Relaxed structures: Fm-3m TiN(100) on R-3m B6P(10-11)

6 cells of TiN(100) on 2 of B6P(10-11), with [011] along [1-210]; the film is strained by −0.2% and −4.2% in the plane and +0.9% along its normal. The learned potential PET-MAD placed the film on the substrate, for up to three pairs of terminations. DFT then relaxed up to 6 Å on each side of the interface, with the rest of the substrate held and the rest of the film rigid, and the same atoms of each slab alone.

The interface (96 B, 36 N, 16 P and 36 Ti atoms), relaxed in r2SCAN+rVV10:
184
Lattice="-3.4073 4.905 0 -7.0609 -4.905 0 0 0 44.8" pbc="T T F"
P -6.013 -0.545 6.812
P -4.186 4.36 6.812
B -8.741 -2.436 7.602
B -3.507 -2.436 7.602
B -8.269 1.526 7.658
B -3.035 1.526 7.658
B -5.042 -1.701 8.011
B -6.76 0.77 8.01
B -1.526 0.77 8.01
B -3.215 3.204 8.011
B -7.638 -2.868 8.883
B -8.76 -1.252 8.884
B -3.526 -1.252 8.884
B -5.811 2.037 8.883
B -5.945 -2.987 8.955
B -8.285 0.376 8.956
B -3.051 0.376 8.956
B -4.118 1.918 8.955
B -4.987 -1.753 9.79
B -6.792 0.843 9.789
B -1.558 0.843 9.789
B -3.161 3.152 9.79
B -8.653 -2.376 10.253
B -3.419 -2.375 10.253
B -4.878 -3.388 10.437
B -3.051 1.517 10.437
P -5.971 -0.512 10.843
P -0.737 -0.512 10.843
P -7.657 -1.683 11.729
P -2.422 -1.683 11.729
B -5.337 -3.707 12.101
B -3.51 1.198 12.101
B -6.808 -4.729 12.309
B -4.981 0.176 12.309
B -6.832 -3.048 12.777
B -8.648 -0.434 12.777
B -3.414 -0.434 12.777
B -5.005 1.857 12.777
B -5.337 -2.566 13.589
B -7.674 0.799 13.589
B -2.44 0.799 13.589
B -3.51 2.339 13.589
B -4.885 -0.899 13.71
B -5.955 0.641 13.71
B -0.721 0.641 13.71
B -3.058 4.006 13.71
B -6.808 -3.031 14.522
B -8.624 -0.417 14.522
B -3.39 -0.417 14.522
B -4.981 1.874 14.522
B -5.241 -3.641 14.99
B -3.414 1.264 14.99
B -6.712 -4.663 15.198
B -4.885 0.242 15.198
P -7.799 -1.782 15.57
P -2.565 -1.782 15.57
P -4.249 -2.952 16.467
P -2.422 1.953 16.467
B -5.337 -0.071 16.839
B -0.103 -0.071 16.839
B -6.808 -1.093 17.047
B -1.574 -1.093 17.047
B -5.241 -1.703 17.515
B -6.832 0.588 17.515
B -1.598 0.588 17.515
B -3.414 3.202 17.515
B -7.163 -3.835 18.327
B -9.501 -0.47 18.327
B -4.267 -0.47 18.327
B -5.337 1.07 18.327
B -6.712 -2.168 18.448
B -7.782 -0.628 18.448
B -2.548 -0.628 18.448
B -4.885 2.737 18.448
B -5.216 -1.686 19.26
B -6.808 0.605 19.26
B -1.574 0.605 19.26
B -3.39 3.219 19.26
B -5.241 -0.005 19.728
B -0.007 -0.005 19.728
B -6.712 -1.027 19.936
B -1.478 -1.027 19.936
P -4.376 -3.04 20.271
P -2.574 1.848 20.343
P -6.094 -4.234 21.208
P -4.232 0.696 21.215
B -7.26 -1.407 21.5
B -3.306 -2.296 21.65
B -1.868 -1.298 21.663
B -8.706 -2.412 21.901
B -7.103 -3.007 22.259
B -8.705 -0.702 22.259
B -3.386 -0.65 22.279
B -5.199 1.959 22.279
B -6.091 -1.716 22.806
B -7.141 -0.205 22.807
B -4.418 -1.915 22.898
B -6.744 1.433 22.898
B -1.995 -0.235 23.372
B -1.411 1.478 23.41
B -4.323 3.118 23.372
B -2.515 3.066 23.411
B -6.817 -2.816 23.996
B -3.65 -0.822 24.041
B -8.425 -0.501 23.996
B -5.452 1.772 24.041
B -6.775 -1.071 24.28
B -3.697 -2.568 24.361
B -8.28 -2.117 24.73
B -2.146 -1.491 24.752
P -5.147 0.06 24.923
P -5.422 -3.767 24.95
Ti -8.004 -1.924 26.939
Ti -1.568 -1.089 26.974
Ti -6.223 -4.323 27.322
Ti -5.611 -0.262 27.342
N -1.223 0.956 27.297
N -2.938 3.425 27.298
Ti -3.892 -2.704 27.387
N -5.961 -2.269 27.392
N -3.54 -0.684 27.402
N -7.615 0.11 27.391
Ti -3.265 1.368 27.421
N -5.284 1.826 27.402
N -6.251 -4.342 29.443
N -3.906 -2.713 29.432
N -3.247 1.38 29.432
Ti -5.968 -2.289 29.481
N -7.966 -1.898 29.482
N -1.536 -1.067 29.493
Ti -3.543 -0.679 29.483
N -5.598 -0.253 29.462
Ti -7.635 0.111 29.481
Ti -1.205 0.966 29.465
Ti -5.28 1.822 29.483
Ti -2.922 3.438 29.465
Ti -3.251 1.377 31.546
Ti -6.251 -4.342 31.563
Ti -3.9 -2.71 31.566
N -5.931 -2.301 31.636
Ti -7.96 -1.894 31.621
Ti -1.548 -1.076 31.626
N -3.573 -0.665 31.638
Ti -5.601 -0.255 31.589
N -7.633 0.149 31.636
N -1.221 0.97 31.627
N -5.278 1.788 31.638
N -2.924 3.422 31.627
N -7.958 -1.894 33.734
N -5.604 -0.259 33.734
N -9.662 0.559 33.734
N -3.251 1.376 33.734
N -7.308 2.194 33.734
N -4.955 3.829 33.734
Ti -5.931 -2.302 33.766
Ti -3.577 -0.667 33.766
Ti -7.634 0.151 33.766
Ti -1.223 0.968 33.766
Ti -5.281 1.786 33.766
Ti -2.927 3.421 33.766
Ti -6.259 -4.348 35.857
Ti -3.905 -2.713 35.857
N -5.932 -2.304 35.879
Ti -7.962 -1.895 35.857
Ti -1.551 -1.078 35.857
N -3.578 -0.669 35.879
Ti -5.609 -0.261 35.857
N -7.635 0.148 35.879
N -1.224 0.966 35.879
Ti -3.255 1.375 35.857
N -5.282 1.783 35.879
N -2.928 3.418 35.879
Ti -5.931 -2.305 37.881
Ti -3.578 -0.67 37.881
Ti -7.635 0.148 37.881
Ti -1.224 0.965 37.881
Ti -5.281 1.783 37.881
Ti -2.928 3.418 37.881
N -7.959 -1.894 38.089
N -5.606 -0.259 38.089
N -9.663 0.558 38.089
N -3.252 1.376 38.089
N -7.309 2.193 38.089
N -4.956 3.828 38.089

The strained slab of Fm-3m TiN(100) alone (36 N and 36 Ti atoms), relaxed in r2SCAN+rVV10:
72
Lattice="-3.4073 4.905 0 -7.0609 -4.905 0 0 0 24" pbc="T T F"
N -5.998 -2.352 6.612
N -3.644 -0.717 6.612
N -7.701 0.1 6.612
N -1.29 0.918 6.612
N -5.348 1.735 6.612
N -2.994 3.37 6.612
Ti -8.026 -1.944 6.803
Ti -5.673 -0.309 6.803
Ti -9.73 0.509 6.803
Ti -3.319 1.326 6.803
Ti -7.376 2.144 6.803
Ti -5.023 3.779 6.803
Ti -5.997 -2.352 8.837
N -8.026 -1.943 8.792
Ti -3.644 -0.717 8.837
N -5.673 -0.308 8.792
Ti -7.701 0.101 8.837
N -9.73 0.509 8.791
Ti -1.29 0.918 8.837
N -3.319 1.327 8.791
Ti -5.347 1.736 8.837
N -7.376 2.144 8.791
Ti -2.994 3.371 8.837
N -5.023 3.779 8.791
Ti -8.026 -1.943 10.889
Ti -5.672 -0.308 10.889
Ti -9.729 0.509 10.889
Ti -3.318 1.327 10.889
Ti -7.376 2.144 10.889
Ti -5.022 3.78 10.889
N -5.997 -2.352 10.964
N -3.644 -0.717 10.964
N -7.701 0.1 10.964
N -1.29 0.918 10.964
N -5.347 1.736 10.964
N -2.994 3.37 10.964
Ti -5.997 -2.351 13.084
N -8.025 -1.943 13.052
Ti -3.644 -0.716 13.084
N -5.671 -0.308 13.052
Ti -7.701 0.101 13.084
N -9.729 0.509 13.052
Ti -1.29 0.919 13.084
N -3.318 1.327 13.052
Ti -5.348 1.736 13.084
N -7.375 2.144 13.052
Ti -2.994 3.371 13.084
N -5.021 3.779 13.052
N -5.999 -2.354 15.197
Ti -8.029 -1.945 15.175
N -3.645 -0.719 15.197
Ti -5.675 -0.31 15.175
N -7.702 0.099 15.197
Ti -9.733 0.507 15.175
N -1.291 0.916 15.197
Ti -3.322 1.325 15.175
N -5.349 1.734 15.197
Ti -7.379 2.143 15.175
N -2.995 3.369 15.197
Ti -5.025 3.778 15.175
Ti -5.998 -2.354 17.199
Ti -3.645 -0.719 17.199
Ti -7.702 0.098 17.199
Ti -1.291 0.916 17.199
Ti -5.348 1.733 17.199
Ti -2.995 3.368 17.199
N -8.026 -1.944 17.407
N -5.672 -0.309 17.407
N -9.73 0.509 17.407
N -3.319 1.326 17.407
N -7.376 2.144 17.407
N -5.022 3.779 17.407
